Relaxed structures from a DFT study of a vacancy of O at the 180° domain wall on (010) in polar orthorhombic (Pca21) HfO2

They can include metastable forms and reference structures, such as a clean host or a free molecule. Learned potentials proposed many of the starting structures, and made any amorphous part.

The defect with the wall at one place (Hf56O111), relaxed in r2SCAN+rVV10:
167
Lattice="5.0433 5.2312 0 -5.0433 5.2312 0 -0.0003 0.0004 35.0607" pbc="T T T"
O 1.182 1.249 0.226
O 1.182 6.481 0.226
O -1.34 6.599 0.226
O 3.704 6.599 0.226
Hf -0.042 2.797 1.154
Hf -2.563 5.053 1.155
Hf 2.48 5.053 1.155
Hf -0.042 8.028 1.154
O 1.829 3.284 2.112
O -0.692 4.566 2.112
O 4.351 4.566 2.112
O 1.829 8.516 2.112
O -0.683 1.949 2.883
O -3.205 5.902 2.883
O 1.839 5.903 2.883
O -0.684 7.181 2.883
Hf -0.023 0.177 3.842
Hf -0.023 5.409 3.842
Hf -2.545 7.675 3.842
Hf 2.499 7.675 3.842
O -1.287 3.853 4.798
O -3.808 4.001 4.797
O 1.235 4.002 4.796
O -1.286 9.084 4.796
O 1.234 1.388 5.214
O -1.288 6.465 5.214
O 3.756 6.466 5.214
O 1.234 6.62 5.214
Hf -0.028 2.791 6.171
Hf -2.55 5.063 6.172
Hf 2.493 5.064 6.171
Hf -0.028 8.023 6.171
O 1.811 3.305 7.147
O 4.331 4.551 7.147
O 1.808 8.538 7.15
O -0.713 4.55 7.151
O -0.71 1.937 7.879
O -3.233 5.92 7.881
O 1.808 5.923 7.878
O -0.713 7.168 7.879
Hf -0.028 0.173 8.857
Hf -0.029 5.41 8.857
Hf -2.552 7.681 8.857
Hf 2.493 7.68 8.859
O -1.293 3.853 9.823
O -3.809 4.008 9.825
O 1.231 4.01 9.811
O -1.29 9.077 9.814
O 1.233 1.39 10.233
O -1.29 6.464 10.23
O 3.754 6.464 10.217
O 1.234 6.626 10.232
Hf -0.03 2.796 11.184
Hf -2.553 5.071 11.192
Hf 2.497 5.065 11.189
Hf -0.035 8.023 11.196
O 4.343 4.561 12.15
O 1.805 3.305 12.153
O -0.716 4.549 12.171
O 1.803 8.547 12.185
O -0.735 1.928 12.876
O -3.221 5.928 12.922
O 1.814 5.914 12.903
O -0.696 7.161 12.901
Hf -0.004 0.186 13.869
Hf -0.041 5.416 13.871
Hf -2.584 7.694 13.883
Hf 2.504 7.679 13.862
O -1.274 3.83 14.827
O 1.239 4 14.828
O -1.277 9.081 14.83
O -3.801 4.049 14.862
O -1.346 6.469 15.243
O 1.241 6.626 15.243
O 3.826 6.455 15.262
Hf 0.007 2.753 16.174
Hf -2.518 5.03 16.218
Hf 2.511 5.049 16.196
Hf -0.031 8.025 16.2
O 1.85 3.264 17.142
O -0.665 4.538 17.161
O 4.33 4.53 17.191
O 1.814 8.513 17.187
O -0.695 1.926 17.906
O -3.246 5.923 17.876
O 1.835 5.894 17.911
O -0.698 7.146 17.904
Hf -0.021 0.17 18.885
Hf -0.009 5.392 18.881
Hf -2.532 7.669 18.879
Hf 2.511 7.663 18.884
O -1.274 3.84 19.835
O -3.796 3.997 19.837
O 1.25 3.987 19.831
O -1.275 9.069 19.842
O 1.251 1.375 20.249
O -1.276 6.456 20.25
O 3.77 6.457 20.262
O 1.247 6.603 20.256
Hf -0.01 2.782 21.21
Hf 2.51 5.047 21.213
Hf -2.533 5.05 21.21
Hf -0.01 8.014 21.21
O 1.847 3.277 22.168
O -0.67 4.556 22.166
O 4.37 4.555 22.17
O 1.85 8.508 22.167
O -0.683 1.944 22.939
O -3.206 5.892 22.938
O 1.839 5.891 22.94
O -0.685 7.173 22.937
Hf -0.035 0.174 23.899
Hf -0.034 5.405 23.898
Hf -2.556 7.661 23.899
Hf 2.488 7.661 23.898
O 1.188 3.859 24.825
O -1.334 3.978 24.824
O 3.709 3.978 24.825
O 1.188 9.09 24.825
O 1.217 1.363 25.278
O -1.305 6.474 25.277
O 3.738 6.474 25.278
O 1.216 6.594 25.277
Hf -0.083 2.792 26.205
Hf -2.604 5.047 26.206
Hf 2.439 5.046 26.206
Hf -0.083 8.023 26.205
O -1.957 3.277 27.162
O 3.087 3.277 27.163
O 0.564 4.562 27.162
O 0.564 9.794 27.162
O 0.556 1.944 27.936
O -1.966 5.896 27.936
O 3.077 5.896 27.936
O 0.556 7.175 27.936
Hf -0.103 0.173 28.894
Hf -0.103 5.404 28.894
Hf -2.625 7.669 28.894
Hf 2.418 7.669 28.894
O 1.159 3.851 29.842
O -1.363 3.991 29.842
O 3.681 3.991 29.842
O 1.159 9.083 29.842
O 1.159 1.236 30.269
O 1.159 6.468 30.269
O -1.362 6.607 30.269
O 3.681 6.607 30.269
Hf -0.105 2.79 31.218
Hf -2.626 5.054 31.219
Hf 2.417 5.054 31.219
Hf -0.105 8.021 31.218
O -1.969 3.282 32.175
O 3.075 3.282 32.175
O 0.552 4.563 32.175
O 0.552 9.794 32.175
O 0.561 1.95 32.949
O -1.961 5.897 32.949
O 3.082 5.897 32.949
O 0.561 7.181 32.949
Hf -0.088 0.18 33.907
Hf -0.088 5.412 33.907
Hf -2.609 7.667 33.907
Hf 2.434 7.667 33.907
O -1.311 3.865 34.834
O -3.833 3.984 34.833
O 1.211 3.984 34.833
O -1.311 9.096 34.834
